Relaxed crystal structures

Tl3SCl (C2/m), relaxed in vdW-DF3-opt2:
{"group": "C2/m", "cell": {"a": 12.27, "b": 4.115, "c": 12.206, "beta": 99.13}, "sites": [["Tl", "4i", 0.0967, 0, 0.2116], ["Tl", "4i", 0.1259, 0, 0.6072], ["Tl", "4i", 0.3819, 0, 0.0721], ["S", "4i", 0.2508, 0, 0.849], ["Cl", "4i", 0.3739, 0, 0.583]]}

NbS2Cl2 (C2/m), relaxed in vdW-DF3-opt2:
{"group": "C2/m", "cell": {"a": 6.225, "b": 11.099, "c": 6.594, "beta": 110.75}, "sites": [["Nb", "4g", 0, 0.1296, 0], ["S", "4i", 0.3477, 0, 0.1417], ["S", "4i", 0.1512, 0, 0.3302], ["Cl", "8j", 0.2765, 0.2924, 0.2336]]}

Hg3AsS4Cl (P63mc), relaxed in vdW-DF3-opt2:
{"group": "P6_3mc", "cell": {"a": 7.523, "c": 8.893}, "sites": [["Hg", "6c", 0.5038, 0.4962, 0.25], ["As", "2a", 0, 0, 0.2729], ["S", "6c", 0.1481, 0.8519, 0.1307], ["S", "2b", "1/3", "2/3", 0.8942], ["Cl", "2b", "1/3", "2/3", 0.4682]]}

InSCl (P21/m), relaxed in vdW-DF3-opt2:
{"group": "P2_1/m", "cell": {"a": 6.436, "b": 3.879, "c": 6.215, "beta": 108.33}, "sites": [["In", "2e", 0.2028, 0.25, -0.0496], ["S", "2e", 1.0215, 0.25, 0.2647], ["Cl", "2e", 0.5092, 0.25, 0.77]]}

InSi2SCl (P3m1), relaxed in vdW-DF3-opt2:
{"group": "P3m1", "cell": {"a": 3.867, "c": 9.49}, "sites": [["S", "1b", "1/3", "2/3", 0.1], ["In", "1a", 0, 0, 0.2249], ["Si", "1a", 0, 0, 0.4985], ["Si", "1c", "2/3", "1/3", 0.5782], ["Cl", "1c", "2/3", "1/3", 0.798]]}

InGe2SCl (P3m1), relaxed in vdW-DF3-opt2:
{"group": "P3m1", "cell": {"a": 3.993, "c": 9.488}, "sites": [["S", "1b", "1/3", "2/3", 0.1], ["In", "1a", 0, 0, 0.2158], ["Ge", "1a", 0, 0, 0.4943], ["Ge", "1c", "2/3", "1/3", 0.5789], ["Cl", "1c", "2/3", "1/3", 0.81]]}

Ga3As2SCl (R3m), relaxed in vdW-DF3-opt2:
{"group": "R3m", "cell": {"a": 3.934, "c": 36.914}, "sites": [["S", "3a", 0, 0, 0.3333], ["Ga", "3a", 0, 0, 0.0234], ["As", "3a", 0, 0, 0.0894], ["Ga", "3a", 0, 0, 0.7799], ["As", "3a", 0, 0, 0.8459], ["Ga", "3a", 0, 0, 0.5358], ["Cl", "3a", 0, 0, 0.595]]}

Ga3As2SCl (Pmn21), relaxed in vdW-DF3-opt2:
{"group": "Pmn2_1", "cell": {"a": 3.917, "b": 15.399, "c": 5.584}, "sites": [["Ga", "2a", 0, 0.0651, -0.031], ["As", "2a", 0, 0.9319, 0.7279], ["Ga", "2a", 0, 0.7983, -0.0287], ["As", "2a", 0, 0.1993, 0.7308], ["Ga", "2a", 0, 0.3257, 0], ["S", "2a", 0, 0.6709, 0.7467], ["Cl", "2a", 0, 0.4409, 0.779]]}

Ga4As3SCl (Pmn21), relaxed in vdW-DF3-opt2:
{"group": "Pmn2_1", "cell": {"a": 3.947, "b": 19.442, "c": 5.624}, "sites": [["Ga", "2a", 0, 0.0531, 0.97], ["As", "2a", 0, 0.9483, 0.7249], ["Ga", "2a", 0, 0.8434, 0.9685], ["As", "2a", 0, 0.1581, 0.7253], ["Ga", "2a", 0, 0.2635, 0.9704], ["As", "2a", 0, 0.7379, 0.7277], ["Ga", "2a", 0, 0.6384, -0.0011], ["S", "2a", 0, 0.3637, 0.743], ["Cl", "2a", 0, 0.5462, 0.7846]]}

GaGe4SCl (R3m), relaxed in vdW-DF3-opt2:
{"group": "R3m", "cell": {"a": 3.946, "c": 37.504}, "sites": [["S", "3a", 0, 0, 0.3333], ["Ga", "3a", 0, 0, 0.0239], ["Ge", "3a", 0, 0, 0.0895], ["Ge", "3a", 0, 0, 0.779], ["Ge", "3a", 0, 0, 0.8448], ["Ge", "3a", 0, 0, 0.5332], ["Cl", "3a", 0, 0, 0.5916]]}

GaSi6SCl (P3m1), relaxed in vdW-DF-cx:
{"group": "P3m1", "cell": {"a": 3.81, "c": 15.681}, "sites": [["S", "1b", "1/3", "2/3", 0.05], ["Ga", "1a", 0, 0, 0.1122], ["Si", "1a", 0, 0, 0.2654], ["Si", "1c", "2/3", "1/3", 0.316], ["Si", "1c", "2/3", "1/3", 0.4663], ["Si", "1b", "1/3", "2/3", 0.5175], ["Si", "1b", "1/3", "2/3", 0.6678], ["Si", "1a", 0, 0, 0.7179], ["Cl", "1a", 0, 0, 0.8503]]}

Ga9As7S2Cl2 (Imm2), relaxed in vdW-DF3-opt2:
{"group": "Imm2", "cell": {"a": 3.957, "b": 42.911, "c": 5.636}, "sites": [["Ga", "2a", 0, 0, 0.97], ["As", "2b", 0, 0.5, 0.724], ["Ga", "4d", 0, 0.4525, 0.9695], ["As", "4d", 0, 0.0473, 0.7237], ["Ga", "4d", 0, 0.0947, 0.9682], ["As", "4d", 0, 0.4049, 0.7243], ["Ga", "4d", 0, 0.3572, 0.9697], ["As", "4d", 0, 0.1424, 0.7263], ["Ga", "4d", 0, 0.1874, 0.998], ["S", "4d", 0, 0.3119, 0.7413], ["Cl", "4d", 0, 0.2293, 0.7864]]}

GaSCl (Pnnm), relaxed in vdW-DF3-opt2:
{"group": "Pnnm", "cell": {"a": 5.393, "b": 14.307, "c": 3.639}, "sites": [["Ga", "4g", 0.4801, 0.1885, 0], ["S", "4g", 0.2465, 0.3258, 0], ["Cl", "4g", 0.231, 0.0703, 0]]}

GaSCl (Pmn21), relaxed in vdW-DF3-opt2:
{"group": "Pmn2_1", "cell": {"a": 3.663, "b": 7.328, "c": 5.237}, "sites": [["Ga", "2a", 0, 0.1282, 0], ["S", "2a", 0, 0.8554, 0.7731], ["Cl", "2a", 0, 0.3666, 0.7591]]}

Ga9As7S2Cl2 (Cmc21), relaxed in vdW-DF3-opt2:
{"group": "Cmc2_1", "cell": {"a": 42.813, "b": 6.872, "c": 6.531}, "sites": [["Ga", "4a", 0, 0.3322, 0], ["As", "4a", 0, 0.3322, 0.3753], ["Ga", "8b", 0.0475, 0.8315, -0.0006], ["As", "8b", 0.0472, 0.8328, 0.3748], ["Ga", "8b", 0.0946, 0.3285, -0.0022], ["As", "8b", 0.0948, 0.334, 0.3744], ["Ga", "8b", 0.1428, 0.8252, -0.0021], ["As", "8b", 0.1424, 0.8341, 0.3771], ["Ga", "8b", 0.1869, 0.3472, 0.0191], ["S", "8b", 0.1879, 0.335, 0.3839], ["Cl", "8b", 0.2286, 0.7976, 0.4102]]}

Ga9As7S2Cl2 (Pmn21), relaxed in vdW-DF3-opt2:
{"group": "Pmn2_1", "cell": {"a": 3.955, "b": 42.892, "c": 5.649}, "sites": [["Ga", "2a", 0, 0.0237, 0.9721], ["As", "2a", 0, 0.9763, 0.726], ["Ga", "2a", 0, 0.929, 0.9721], ["As", "2a", 0, 0.0711, 0.726], ["Ga", "2a", 0, 0.1186, 0.972], ["As", "2a", 0, 0.8816, 0.7259], ["Ga", "2a", 0, 0.8343, 0.972], ["As", "2a", 0, 0.166, 0.726], ["Ga", "2a", 0, 0.2135, 0.9714], ["As", "2a", 0, 0.7869, 0.7256], ["Ga", "2a", 0, 0.7395, 0.97], ["As", "2a", 0, 0.261, 0.7261], ["Ga", "2a", 0, 0.3087, 0.9717], ["As", "2a", 0, 0.6918, 0.7282], ["Ga", "2a", 0, 0.6469, 0.9999], ["S", "2a", 0, 0.354, 0.7431], ["Cl", "2a", 0, 0.6049, 0.7893], ["Cl", "2a", 0, 0.4374, 0.7834], ["Ga", "2a", 0, 0.4798, -0.011], ["S", "2a", 0, 0.5225, 0.7323]]}
